Relaxed point defects in P2GeZn (I-42d)

Each is one defect in a periodic cell, named by the atoms that it adds and removes. Nearby atoms may have rearranged, and its site needn't be the most stable one. Unless it was free, the lattice is the bulk crystal's, which may come from another functional.

P in place of one Zn atom (Ge12P25Zn11, charge +3), loosely relaxed in r2SCAN:
48
Lattice="2.7228 -8.1684 -5.3663 2.7228 8.1684 -5.3663 8.1684 -2.7228 5.3663" pbc="T T T"
Ge 5.365 -2.707 -8.082
P 4.096 -4.09 -6.733
P 6.762 -1.306 -6.661
P 4.142 1.329 -6.671
Zn 5.461 -5.433 -5.373
P 5.442 0.009 -5.361
Ge 8.2 -2.732 -5.296
P 4.09 -6.817 -4.06
P 12.272 -4.066 -4.086
P 4.135 -1.319 -4.06
P 6.761 1.331 -4.074
P 6.83 -4.091 -4.022
P 9.553 -1.348 -3.988
P 4.058 4.122 -4.019
Zn 5.468 -8.108 -2.697
Ge 8.184 -5.458 -2.7
Ge 2.81 -5.443 -2.728
Zn 10.898 -2.801 -2.686
Zn 5.52 -2.722 -2.674
Ge 8.155 -0.078 -2.652
Ge 2.726 0.072 -2.673
Zn 5.366 2.735 -2.672
Ge 8.152 5.458 -2.685
P 4.074 -4.07 -1.365
P 1.386 -1.348 -1.385
P 9.542 1.316 -1.369
P 6.773 4.121 -1.371
P 9.519 -9.55 -1.344
P 6.832 -6.791 -1.342
P 9.519 -4.12 -1.332
P 6.789 -1.358 -1.289
P 4.094 1.341 -1.315
Ge 10.91 -5.472 -0.073
Ge 5.457 -5.419 -0.091
Zn 8.201 -8.15 0.01
Zn 8.144 -2.78 0.021
Zn 2.714 -2.704 -0.012
Ge 5.43 0.001 0.036
Zn 8.153 2.715 -0.024
Ge 10.85 0.001 0.076
P 9.509 -1.383 1.348
P 6.796 1.363 1.334
P 9.587 -6.786 1.364
P 6.734 -4.132 1.372
P 4.07 -1.37 1.356
Zn 8.174 -5.447 2.676
Zn 8.137 -0.004 2.677
Ge 8.191 -2.711 5.315

P in place of one Zn atom (Ge12P25Zn11, charge +1), loosely relaxed in r2SCAN:
48
Lattice="2.7228 -8.1684 -5.3663 2.7228 8.1684 -5.3663 8.1684 -2.7228 5.3663" pbc="T T T"
Ge 5.481 -2.695 -7.987
Zn 8.164 -0.03 -8.011
Ge 5.407 2.731 -8.026
P 4.112 -4.084 -6.698
P 6.964 -1.502 -6.543
P 3.973 1.545 -6.544
P 5.449 -0.047 -5.593
Ge 8.337 -2.884 -5.352
Ge 2.76 -2.718 -5.414
Zn 5.436 -5.457 -5.301
P 6.698 1.26 -4.178
P 4.163 -1.27 -4.105
P 4.047 -6.826 -3.961
P 6.884 -4.117 -4.014
P 12.303 -4.057 -3.966
P 9.568 -1.387 -3.996
P 4.023 4.135 -4.032
Ge 8.186 -5.473 -2.664
Zn 5.515 -2.708 -2.729
Ge 8.119 -0.055 -2.74
Ge 2.74 0.09 -2.726
Zn 5.366 2.685 -2.745
Ge 8.173 5.421 -2.697
Zn 10.951 -2.679 -2.599
P 4.074 -4.069 -1.399
P 1.383 -1.322 -1.399
P 9.394 1.441 -1.422
P 6.881 3.971 -1.404
P 9.518 -9.58 -1.32
P 6.816 -6.809 -1.338
P 9.546 -4.108 -1.342
P 6.796 -1.342 -1.333
P 4.073 1.353 -1.31
Ge 5.42 -5.443 -0.099
Zn 8.189 -8.163 0.016
Zn 2.714 -2.707 -0.025
Zn 8.167 -2.741 -0.014
Ge 0.022 -0.005 0.005
Ge 5.436 -0.003 0.017
Ge 10.724 0.173 -0.011
Zn 8.173 2.732 0.082
P 9.572 -6.766 1.347
P 6.747 -4.11 1.298
P 9.504 -1.325 1.326
P 4.084 -1.377 1.352
P 6.791 1.34 1.369
Zn 8.15 -5.419 2.657
Zn 8.149 -0.02 2.723

P in place of one Zn atom (Ge12P25Zn11, charge +2, atomic moments summing to 0.5 μB), relaxed in r2SCAN:
48
Lattice="2.7228 -8.1684 -5.3663 2.7228 8.1684 -5.3663 8.1684 -2.7228 5.3663" pbc="T T T"
Ge 5.422 -2.706 -8.04
P 4.102 -4.085 -6.716
P 6.878 -1.425 -6.621
P 4.031 1.459 -6.633
P 5.453 -0.018 -5.462
Ge 2.754 -2.727 -5.428
Zn 5.446 -5.445 -5.341
Ge 8.263 -2.807 -5.327
P 4.148 -1.291 -4.073
P 6.728 1.296 -4.111
P 4.065 -6.818 -4.012
P 6.852 -4.104 -4.02
P 12.284 -4.069 -4.03
P 9.556 -1.367 -4.001
P 4.046 4.123 -4.026
Zn 5.455 -8.149 -2.674
Ge 8.187 -5.461 -2.684
Ge 2.748 -5.434 -2.695
Zn 5.52 -2.712 -2.701
Zn 10.922 -2.74 -2.657
Ge 8.141 -0.068 -2.696
Ge 2.729 0.08 -2.692
Zn 5.371 2.713 -2.696
Ge 8.163 5.438 -2.692
P 4.078 -4.068 -1.38
P 1.384 -1.339 -1.388
P 9.468 1.376 -1.394
P 6.83 4.049 -1.382
P 9.514 -9.567 -1.328
P 6.825 -6.797 -1.342
P 9.534 -4.107 -1.339
P 6.795 -1.348 -1.309
P 4.086 1.345 -1.31
Ge 5.436 -5.436 -0.091
Zn 8.194 -8.153 0.013
Zn 8.154 -2.762 0.009
Zn 2.716 -2.707 -0.017
Ge 0.02 0.001 -0.022
Ge 5.435 -0.002 0.032
Ge 10.791 0.086 0.031
Zn 8.159 2.718 0.019
P 6.74 -4.126 1.337
P 9.51 -1.354 1.338
P 9.584 -6.771 1.352
P 4.077 -1.373 1.355
P 6.796 1.35 1.356
Zn 8.164 -5.437 2.668
Zn 8.142 -0.017 2.707

Zn in place of one P atom (Ge12P23Zn13, charge +1), loosely relaxed in r2SCAN:
48
Lattice="2.7228 -8.1684 -5.3663 2.7228 8.1684 -5.3663 8.1684 -2.7228 5.3663" pbc="T T T"
Ge 5.42 -2.715 -8.098
Zn 8.389 -0.12 -7.85
P 4.055 -4.068 -6.721
P 6.763 -1.355 -6.729
P 4.09 1.442 -6.715
Zn 5.694 -5.248 -5.569
Ge 2.721 -2.723 -5.351
Ge 8.163 -2.679 -5.364
Zn 5.415 0.04 -5.377
Zn 10.912 -0.043 -5.351
Ge 8.139 2.76 -5.334
Zn 5.368 5.473 -5.341
P 12.27 -4.066 -4.074
Zn 3.955 -6.843 -4.035
P 6.83 -4.039 -3.981
P 4.083 -1.36 -4.041
P 9.498 -1.34 -4.003
P 6.801 1.371 -4.018
P 4.041 4.073 -4.017
Ge 8.202 -5.424 -2.682
Zn 5.427 -2.686 -2.653
Zn 10.932 -2.696 -2.699
Ge 2.682 -0.055 -2.726
Ge 8.145 0.015 -2.676
Zn 10.845 2.631 -2.75
Zn 5.401 2.713 -2.671
Ge 8.136 5.415 -2.692
Ge 2.808 -5.345 -2.564
P 1.34 -1.466 -1.466
P 9.492 -9.599 -1.365
P 6.831 -6.719 -1.302
P 9.566 -4.092 -1.347
P 6.813 -1.337 -1.331
P 4.054 1.251 -1.339
P 9.501 1.34 -1.334
P 6.758 4.105 -1.336
P 4.095 -3.996 -1.239
Zn 8.171 -2.737 -0.007
Ge 5.462 -0.011 0.017
Ge 10.863 0.003 0.003
Zn 8.141 2.73 -0.005
P 9.592 -6.86 1.327
P 6.787 -4.091 1.344
P 4.081 -1.363 1.317
P 9.529 -1.369 1.338
P 6.785 1.366 1.349
Zn 8.132 -0.038 2.684
Ge 8.219 -2.816 5.223

Zn in place of one P atom (Ge12P23Zn13, charge +3), relaxed in r2SCAN:
48
Lattice="2.7228 -8.1684 -5.3663 2.7228 8.1684 -5.3663 8.1684 -2.7228 5.3663" pbc="T T T"
Ge 5.426 -2.733 -8.081
Ge 5.377 2.883 -7.912
Zn 8.4 -0.201 -7.84
P 4.052 -4.075 -6.722
P 6.751 -1.364 -6.724
P 4.059 1.415 -6.733
Zn 5.674 -5.257 -5.571
Ge 8.151 -2.687 -5.366
Zn 5.408 0.042 -5.382
Zn 10.873 -0.04 -5.377
Ge 8.134 2.734 -5.328
Zn 5.406 5.468 -5.305
P 12.277 -4.074 -4.059
P 6.816 -4.051 -3.978
P 9.493 -1.352 -4.025
P 4.072 -1.347 -4.049
P 6.792 1.363 -4.026
P 4.061 4.07 -4.018
Zn 4.055 -6.816 -3.949
Ge 8.199 -5.424 -2.693
Zn 5.417 -2.673 -2.672
Zn 10.884 -2.703 -2.71
Ge 2.707 -0.016 -2.717
Ge 8.147 0.008 -2.689
Zn 5.431 2.71 -2.667
Zn 10.839 2.67 -2.709
Ge 8.174 5.4 -2.652
P 9.544 -9.569 -1.352
P 6.806 -6.727 -1.352
P 9.545 -4.083 -1.356
P 1.401 -1.432 -1.425
P 6.808 -1.337 -1.351
P 4.093 -4.031 -1.293
P 4.078 1.274 -1.335
P 9.515 1.333 -1.341
P 6.769 4.111 -1.33
Ge 10.897 5.317 -0.112
Ge 10.886 -5.419 -0.005
Zn 8.168 -2.722 -0.017
Ge 5.482 -0.007 0.016
Ge 10.859 0.009 0.028
Zn 8.121 2.713 -0.022
P 9.557 -6.834 1.285
P 6.801 -4.084 1.322
P 4.136 -1.39 1.324
P 9.528 -1.37 1.332
P 6.792 1.363 1.352
Zn 8.151 -0.017 2.671

Zn in place of one P atom (Ge12P23Zn13, charge -1), relaxed in r2SCAN:
48
Lattice="2.7228 -8.1684 -5.3663 2.7228 8.1684 -5.3663 8.1684 -2.7228 5.3663" pbc="T T T"
Ge 5.384 -2.752 -8.031
Ge 5.446 2.64 -7.941
P 6.771 -1.302 -6.775
P 4.118 -4.153 -6.596
P 3.983 1.416 -6.624
Ge 8.174 -2.643 -5.394
Zn 5.382 0.007 -5.36
Ge 8.141 2.75 -5.361
Zn 5.362 5.45 -5.365
Zn 5.644 -5.53 -5.31
Ge 2.722 -2.783 -5.312
Ge 13.58 -2.768 -5.336
Zn 4.051 -6.762 -4.072
P 12.189 -4.147 -4.024
P 6.86 -4.023 -4.043
P 4.049 -1.383 -3.999
P 9.521 -1.337 -4.011
P 6.818 1.353 -4.041
P 4.008 4.074 -4.004
Ge 8.183 -5.415 -2.693
Zn 5.41 -2.761 -2.657
Zn 10.901 -2.727 -2.666
Ge 2.675 -0.05 -2.66
Ge 8.144 -0.011 -2.682
Zn 5.432 2.713 -2.716
Zn 10.859 2.663 -2.703
Ge 8.133 5.427 -2.7
Zn 5.637 -8.153 -2.647
P 1.283 -1.403 -1.371
P 4.129 1.281 -1.392
P 6.755 4.111 -1.351
P 9.458 -9.624 -1.319
P 6.844 -6.725 -1.305
P 4.03 -4.079 -1.274
P 9.561 -4.139 -1.315
P 6.814 -1.385 -1.335
P 9.472 1.332 -1.321
Zn 8.197 -8.165 0.02
Zn 8.173 -2.766 0.022
Ge 5.448 -0.039 -0.006
Zn 8.092 2.698 0.006
Ge 10.792 -0.012 0.065
P 4.074 -1.387 1.306
P 9.562 -6.855 1.387
P 6.769 -4.111 1.357
P 9.478 -1.384 1.41
P 6.765 1.323 1.375
Zn 8.122 -0.032 2.781

Zn in place of one P atom (Ge12P23Zn13, charge -3), relaxed in r2SCAN:
48
Lattice="2.7228 -8.1684 -5.3663 2.7228 8.1684 -5.3663 8.1684 -2.7228 5.3663" pbc="T T T"
Ge 5.367 -2.662 -8.075
P 6.811 -1.316 -6.766
P 4.143 -4.107 -6.663
P 4.042 1.47 -6.705
Ge 8.135 -2.693 -5.377
Zn 5.415 0.04 -5.427
Zn 5.386 5.467 -5.363
Ge 2.775 -8.102 -5.322
Zn 5.531 -5.467 -5.327
Ge 2.747 -2.77 -5.344
P 12.204 -4.06 -4.109
P 6.814 1.384 -4.055
Zn 4.186 -6.829 -3.996
P 6.868 -4.09 -4.017
P 4.086 -1.358 -4.033
P 9.518 -1.337 -4.036
P 3.998 4.11 -4.017
Zn 5.541 -8.187 -2.672
Ge 2.807 -5.474 -2.719
Ge 8.151 -5.468 -2.659
Zn 5.434 -2.763 -2.676
Zn 10.912 -2.702 -2.693
Ge 2.704 -0.034 -2.677
Ge 8.157 0.01 -2.717
Zn 5.415 2.743 -2.719
P 9.502 -9.59 -1.354
P 1.308 -1.359 -1.363
P 6.822 -1.354 -1.35
P 4.107 1.32 -1.376
P 6.771 4.133 -1.386
P 6.838 -6.812 -1.281
P 4.048 -4.069 -1.292
P 9.576 -4.139 -1.347
P 9.479 1.355 -1.344
Zn 8.237 -8.16 0.028
Ge 5.453 -5.433 -0.026
Zn 8.198 -2.757 -0.011
Ge 5.427 -0.026 -0.002
Ge 10.83 -0.002 0.013
Zn 8.091 2.736 -0.011
P 6.8 -4.111 1.327
P 4.088 -1.393 1.34
P 9.567 -6.786 1.381
P 9.51 -1.372 1.374
P 6.769 1.341 1.354
Ge 5.452 -2.721 2.632
Zn 8.167 -5.461 2.666
Zn 8.147 -0.003 2.743

Zn in place of one P atom (Ge12P23Zn13, charge +2, atomic moments summing to 0.6 μB), relaxed in r2SCAN:
48
Lattice="2.7228 -8.1684 -5.3663 2.7228 8.1684 -5.3663 8.1684 -2.7228 5.3663" pbc="T T T"
Ge 5.423 -2.725 -8.087
Zn 8.399 -0.153 -7.848
P 4.053 -4.074 -6.721
P 6.763 -1.359 -6.73
P 4.075 1.428 -6.724
Zn 5.683 -5.251 -5.567
Ge 2.724 -2.706 -5.363
Ge 8.161 -2.682 -5.365
Zn 5.415 0.04 -5.382
Zn 10.894 -0.039 -5.361
Ge 8.137 2.747 -5.328
Zn 5.384 5.469 -5.322
P 12.271 -4.076 -4.065
Zn 3.994 -6.836 -3.991
P 6.823 -4.041 -3.982
P 4.081 -1.352 -4.045
P 9.498 -1.346 -4.012
P 6.796 1.367 -4.021
P 4.049 4.07 -4.016
Ge 8.199 -5.424 -2.692
Zn 5.424 -2.678 -2.662
Zn 10.908 -2.703 -2.702
Ge 2.696 -0.034 -2.726
Ge 8.146 0.011 -2.683
Zn 5.412 2.709 -2.667
Zn 10.842 2.654 -2.728
Ge 8.156 5.408 -2.671
Ge 2.728 -5.312 -2.556
P 9.519 -9.585 -1.354
P 9.554 -4.09 -1.353
P 1.373 -1.448 -1.447
P 6.822 -6.72 -1.323
P 4.096 -4.014 -1.265
P 6.81 -1.335 -1.34
P 4.062 1.261 -1.336
P 9.509 1.337 -1.339
P 6.763 4.107 -1.336
Zn 8.17 -2.729 -0.014
Ge 5.469 -0.008 0.016
Ge 10.861 0.006 0.012
Zn 8.131 2.721 -0.015
P 9.576 -6.841 1.305
P 6.795 -4.085 1.334
P 4.107 -1.378 1.319
P 9.528 -1.369 1.333
P 6.789 1.363 1.35
Zn 8.14 -0.03 2.679
Ge 8.193 -2.841 5.243

Zn in place of one P atom (Ge12P23Zn13, charge -2, atomic moments summing to 0.5 μB), relaxed in r2SCAN:
48
Lattice="2.7228 -8.1684 -5.3663 2.7228 8.1684 -5.3663 8.1684 -2.7228 5.3663" pbc="T T T"
Ge 5.385 -2.694 -8.061
Ge 5.49 2.677 -8.028
P 6.806 -1.31 -6.769
P 4.023 1.448 -6.674
P 4.141 -4.119 -6.65
Ge 8.163 -2.66 -5.386
Zn 5.406 0.027 -5.399
Zn 5.382 5.468 -5.368
Ge 2.745 -8.145 -5.341
Zn 5.591 -5.487 -5.341
Ge 2.742 -2.768 -5.348
P 12.209 -4.095 -4.078
P 6.822 1.378 -4.057
Zn 4.137 -6.794 -4.033
P 6.863 -4.049 -4.041
P 4.068 -1.367 -4.026
P 9.532 -1.328 -4.031
P 4.007 4.1 -4.017
Zn 5.583 -8.151 -2.68
Ge 8.172 -5.431 -2.688
Zn 5.422 -2.756 -2.671
Zn 10.914 -2.71 -2.687
Ge 2.699 -0.033 -2.677
Ge 8.156 0.007 -2.711
Zn 5.431 2.738 -2.724
P 1.306 -1.372 -1.379
P 6.821 -1.359 -1.355
P 4.13 1.307 -1.393
P 6.771 4.131 -1.372
P 9.49 -9.6 -1.346
P 6.851 -6.763 -1.306
P 4.043 -4.069 -1.288
P 9.57 -4.127 -1.341
P 9.485 1.351 -1.345
Zn 8.229 -8.153 0.014
Ge 5.445 -5.419 -0.021
Zn 8.192 -2.746 -0.006
Ge 5.445 -0.027 -0.01
Ge 10.821 0.001 0.026
Zn 8.1 2.723 -0.01
P 6.792 -4.099 1.331
P 4.088 -1.38 1.319
P 9.572 -6.805 1.372
P 9.505 -1.368 1.383
P 6.772 1.341 1.355
Ge 5.439 -2.722 2.64
Zn 8.161 -5.47 2.651
Zn 8.142 -0.009 2.748

Zn in place of one Ge atom (Ge11P24Zn13, charge -2), relaxed in r2SCAN:
48
Lattice="2.7228 -8.1684 -5.3663 2.7228 8.1684 -5.3663 8.1684 -2.7228 5.3663" pbc="T T T"
Ge 5.386 -2.723 -8.069
P 4.086 -4.098 -6.699
P 6.807 -1.405 -6.725
P 4.093 1.395 -6.728
Ge 2.732 -2.742 -5.373
Ge 8.176 -2.72 -5.372
Zn 5.454 -0.004 -5.396
Ge 2.732 2.717 -5.369
Zn 5.431 -5.477 -5.322
P 4.057 -6.814 -4.015
P 6.836 -4.081 -4.03
P 12.285 -4.087 -4.033
P 4.084 -1.364 -4.048
P 9.521 -1.363 -4.017
P 6.827 1.367 -4.037
P 4.056 4.094 -4.023
Zn 5.431 -8.127 -2.686
Ge 2.779 -5.452 -2.707
Ge 8.17 -5.446 -2.683
Zn 10.917 -2.77 -2.695
Zn 5.45 -2.722 -2.685
Ge 2.709 -0.052 -2.686
Ge 8.176 0.005 -2.691
Zn 5.443 2.734 -2.684
P 1.365 -1.331 -1.357
P 4.076 1.333 -1.359
P 6.818 4.119 -1.351
P 9.513 -9.561 -1.34
P 6.813 -6.777 -1.322
P 4.086 -4.093 -1.323
P 9.523 -4.107 -1.324
P 6.806 -1.328 -1.337
P 9.536 1.342 -1.342
Zn 8.192 -8.185 -0.031
Ge 5.457 -5.423 0.001
Zn 2.694 -2.7 -0.041
Zn 8.157 -2.728 0.023
Zn 0.006 0.004 -0.013
Ge 5.42 0.008 0.003
Zn 8.188 2.744 0.026
P 9.562 -6.823 1.333
P 4.065 -1.352 1.325
P 9.553 -1.36 1.345
P 6.779 1.37 1.325
P 6.773 -4.076 1.374
Zn 8.219 -5.437 2.687
Ge 5.442 -2.656 2.687
Zn 8.118 -0.021 2.697

Zn in place of one Ge atom (Ge11P24Zn13, charge -1, atomic moments summing to 0.6 μB), relaxed in r2SCAN:
48
Lattice="2.7228 -8.1684 -5.3663 2.7228 8.1684 -5.3663 8.1684 -2.7228 5.3663" pbc="T T T"
Zn 5.447 -0.003 -10.698
Ge 5.389 -2.726 -8.056
P 4.085 -4.098 -6.698
P 6.806 -1.401 -6.726
P 4.093 1.392 -6.729
Ge 2.737 -2.739 -5.362
Ge 8.174 -2.719 -5.367
Zn 5.453 -0.002 -5.393
Ge 2.731 2.72 -5.374
Zn 5.438 -5.473 -5.32
P 4.061 -6.802 -4.019
P 6.835 -4.081 -4.03
P 12.275 -4.097 -4.032
P 4.09 -1.362 -4.045
P 9.524 -1.366 -4.02
P 6.824 1.364 -4.035
P 4.055 4.097 -4.029
Zn 5.431 -8.135 -2.681
Ge 2.776 -5.45 -2.688
Ge 8.169 -5.445 -2.675
Zn 10.912 -2.769 -2.687
Zn 5.452 -2.72 -2.685
Ge 2.712 -0.039 -2.69
Ge 8.174 0.004 -2.688
Zn 5.442 2.734 -2.684
P 9.539 -9.56 -1.37
P 1.343 -1.327 -1.383
P 4.074 1.34 -1.359
P 6.812 4.115 -1.351
P 6.813 -6.788 -1.326
P 4.088 -4.081 -1.323
P 9.531 -4.113 -1.323
P 6.808 -1.332 -1.34
P 9.534 1.344 -1.348
Zn 8.202 -8.197 -0.012
Ge 5.451 -5.429 0.012
Zn 2.681 -2.692 -0.026
Zn 8.163 -2.725 0.014
Ge 5.425 0.009 -0.001
Zn 8.184 2.737 0.024
P 9.567 -6.829 1.334
P 9.554 -1.359 1.332
P 4.065 -1.346 1.319
P 6.775 1.375 1.323
P 6.778 -4.073 1.357
Zn 8.198 -5.445 2.676
Ge 5.437 -2.673 2.687
Zn 8.135 -0.008 2.679

Ge in place of one Zn atom (Ge13P24Zn11, charge +2), loosely relaxed in r2SCAN:
48
Lattice="2.7228 -8.1684 -5.3663 2.7228 8.1684 -5.3663 8.1684 -2.7228 5.3663" pbc="T T T"
Ge 5.392 -2.723 -8.081
P 4.091 -4.081 -6.723
P 6.807 -1.371 -6.712
P 4.087 1.382 -6.718
Zn 5.454 -5.441 -5.371
Ge 5.442 0.002 -5.36
Ge 8.19 -2.735 -5.323
P 12.267 -4.072 -4.06
P 4.079 -6.816 -4.044
P 6.825 -4.089 -4.024
P 4.074 -1.37 -4.014
P 9.532 -1.352 -4.009
P 6.819 1.377 -4.023
P 4.061 4.106 -4.026
Zn 5.469 -8.131 -2.701
Ge 8.178 -5.453 -2.699
Ge 2.778 -5.438 -2.722
Zn 10.883 -2.773 -2.692
Zn 5.492 -2.736 -2.667
Ge 2.716 0.045 -2.67
Ge 8.17 -0.047 -2.661
Zn 5.395 2.742 -2.669
P 1.373 -1.343 -1.362
P 9.538 1.331 -1.358
P 6.79 4.117 -1.358
P 9.528 -9.55 -1.346
P 6.825 -6.791 -1.345
P 4.076 -4.092 -1.348
P 9.519 -4.115 -1.335
P 6.799 -1.351 -1.315
P 4.091 1.34 -1.327
Ge 5.466 -5.426 -0.056
Zn 8.19 -8.162 0.001
Ge 10.892 -5.47 -0.049
Zn 8.153 -2.756 0.015
Zn 2.721 -2.708 -0.007
Ge 5.443 0.002 0.016
Ge 10.862 0.007 0.043
Zn 8.159 2.72 -0.019
P 4.092 -1.364 1.343
P 9.527 -1.374 1.342
P 6.796 1.365 1.335
P 9.565 -6.797 1.35
P 6.761 -4.107 1.362
Zn 8.175 -5.443 2.678
Ge 5.438 -2.712 2.68
Zn 8.152 -0.002 2.674
Ge 8.178 -2.717 5.338

Ge in place of one Zn atom (Ge13P24Zn11, charge +1, atomic moments summing to 0.5 μB), relaxed in r2SCAN:
48
Lattice="2.7228 -8.1684 -5.3663 2.7228 8.1684 -5.3663 8.1684 -2.7228 5.3663" pbc="T T T"
Ge 5.445 -2.725 -8.056
P 4.097 -4.062 -6.705
P 6.929 -1.457 -6.724
P 4.014 1.476 -6.715
Ge 5.425 -0.04 -5.464
Zn 5.446 -5.444 -5.354
Ge 8.239 -2.787 -5.358
Ge 13.607 -2.721 -5.365
P 4.06 -6.808 -4.015
P 6.838 -4.089 -4.028
P 12.273 -4.081 -4.014
P 4.056 -1.364 -3.983
P 9.53 -1.366 -4.024
P 6.796 1.343 -4.047
P 4.061 4.096 -4.031
Zn 5.478 -8.143 -2.707
Ge 2.735 -5.418 -2.707
Ge 8.175 -5.446 -2.688
Zn 5.491 -2.732 -2.672
Zn 10.893 -2.734 -2.68
Ge 2.705 0.039 -2.668
Ge 8.165 -0.031 -2.686
Zn 5.405 2.714 -2.685
Ge 8.164 5.44 -2.689
P 9.491 1.374 -1.363
P 6.838 4.053 -1.361
P 9.523 -9.558 -1.339
P 6.817 -6.786 -1.344
P 4.08 -4.093 -1.349
P 9.529 -4.101 -1.34
P 1.355 -1.332 -1.347
P 6.811 -1.343 -1.328
P 4.082 1.338 -1.322
Zn 8.177 -8.168 -0.005
Ge 5.446 -5.442 -0.039
Ge 10.891 -5.448 -0.026
Zn 2.718 -2.709 -0.011
Zn 8.164 -2.738 0.01
Ge 5.451 0.001 0.01
Ge 10.835 0.06 0.008
Zn 8.164 2.713 0.016
P 9.549 -6.791 1.336
P 6.769 -4.097 1.339
P 4.1 -1.365 1.335
P 9.536 -1.352 1.337
P 6.79 1.357 1.357
Zn 8.166 -5.435 2.677
Zn 8.166 -0.002 2.695

P in place of one Ge atom (Ge31P65Zn32, charge +1), relaxed in r2SCAN:
128
Lattice="0 -10.8913 -10.7326 -10.8913 0 -10.7326 10.8913 0 -10.7326" pbc="T T T"
P -1.364 -9.51 -28.164
Zn 0.004 -10.887 -26.825
P -4.06 -9.53 -25.485
P 1.386 -9.527 -25.489
P -1.375 -6.808 -25.488
Ge -2.723 -5.451 -24.15
Ge -2.714 -10.885 -24.144
Zn 0.004 -8.169 -24.147
P -6.791 -9.545 -22.802
P -1.356 -9.546 -22.802
P 4.083 -9.549 -22.81
P -4.077 -6.789 -22.802
P 1.367 -6.787 -22.807
P -1.361 -4.118 -22.795
Ge 0.004 -10.889 -21.463
Ge 5.435 -10.888 -21.465
Zn -2.714 -8.168 -21.463
Zn 2.725 -8.171 -21.467
Ge 0.005 -5.458 -21.46
Ge 5.45 -5.443 -21.452
Zn 8.174 -8.16 -21.447
Zn 2.728 -2.724 -21.446
P -9.604 -9.588 -20.181
P -1.281 -1.299 -20.181
P -4.099 -9.527 -20.119
P 1.345 -9.53 -20.123
P 6.775 -9.521 -20.13
P -6.787 -6.808 -20.118
P -1.335 -6.81 -20.116
P 4.106 -6.81 -20.123
P -4.095 -4.077 -20.119
P 1.351 -4.095 -20.123
Zn -2.714 -10.888 -18.783
Zn 2.723 -10.888 -18.783
Zn 8.168 -10.86 -18.797
Ge -5.439 -8.165 -18.782
Ge 0.007 -8.173 -18.781
Ge 5.442 -8.163 -18.773
Ge 10.859 -8.172 -18.789
Zn -2.719 -5.449 -18.783
Zn 2.735 -5.45 -18.775
Ge 0.04 -2.715 -18.788
Zn 2.729 -0.026 -18.798
P -6.813 -9.511 -17.457
P -9.524 -6.845 -17.461
P -1.361 -4.041 -17.461
P -4.071 -1.378 -17.456
P -1.357 -9.507 -17.437
P 4.083 -9.511 -17.437
P -4.08 -6.828 -17.433
P 1.361 -6.826 -17.441
P 6.809 -6.824 -17.439
P -6.803 -4.06 -17.433
P 4.09 -4.06 -17.438
P 1.37 -1.375 -17.431
Zn -5.439 -10.886 -16.097
Zn 0.006 -10.89 -16.107
Ge -8.167 -8.174 -16.102
Ge -2.714 -8.169 -16.095
Ge 2.729 -8.158 -16.102
Ge 8.163 -8.162 -16.092
Zn -10.884 -5.446 -16.103
Zn -5.441 -5.444 -16.1
Zn 0.001 -5.44 -16.104
Zn 5.451 -5.441 -16.098
Ge -2.717 -2.714 -16.101
Ge 2.736 -2.723 -16.091
Zn -5.442 0 -16.097
P 1.381 -9.523 -14.762
P -6.828 -6.806 -14.763
P 4.066 -6.803 -14.755
P -4.056 -4.081 -14.763
P 1.382 -4.077 -14.756
P 6.834 -4.082 -14.754
P -1.38 -1.357 -14.757
P 4.067 -1.354 -14.751
P -4.041 -9.526 -14.735
P -1.378 -6.813 -14.741
P -9.507 -4.074 -14.741
P -6.843 -1.361 -14.736
Ge 2.719 -10.855 -13.405
Zn -5.448 -8.168 -13.418
Zn 0.031 -8.163 -13.403
Zn 5.455 -8.159 -13.421
Ge -8.164 -5.448 -13.414
Ge -2.721 -5.44 -13.414
Ge 2.73 -5.436 -13.419
Zn -5.437 -2.72 -13.418
Zn 0.004 -2.714 -13.416
Zn 5.445 -2.725 -13.421
Zn 10.867 -2.726 -13.402
Ge 2.72 0 -13.412
Ge 8.179 -0.031 -13.404
P -4.08 -6.789 -12.078
P 1.369 -6.771 -12.064
P -6.805 -4.1 -12.078
P -1.359 -4.1 -12.077
P 4.084 -4.097 -12.071
P -4.076 -1.339 -12.079
P 1.363 -1.339 -12.07
P 6.798 -1.341 -12.07
P -1.296 -9.605 -12.009
P -9.588 -1.283 -12.01
Zn 2.73 -8.169 -10.754
Zn 8.172 -2.715 -10.753
P 0.004 -10.889 -10.733
Ge 0.004 -5.428 -10.731
Ge 5.45 -5.443 -10.739
Zn -2.715 -2.716 -10.736
Zn 2.724 -2.717 -10.732
Ge -5.426 0 -10.733
P -1.342 -6.79 -9.392
P -4.096 -4.076 -9.391
P 1.344 -4.077 -9.386
P -6.766 -1.365 -9.397
P -1.338 -1.357 -9.391
P 4.106 -1.36 -9.386
Zn 2.727 -5.438 -8.051
Ge 0 -2.716 -8.05
Zn -2.725 -5.435 -8.044
Ge -5.433 -2.724 -8.041
Ge 5.446 -2.722 -8.049
P -1.353 -4.061 -6.708
P -4.075 -1.375 -6.705
P 1.365 -1.382 -6.705
Ge -2.72 -2.728 -5.37
Ge 2.723 -2.721 -5.363
P -1.373 -1.363 -4.028
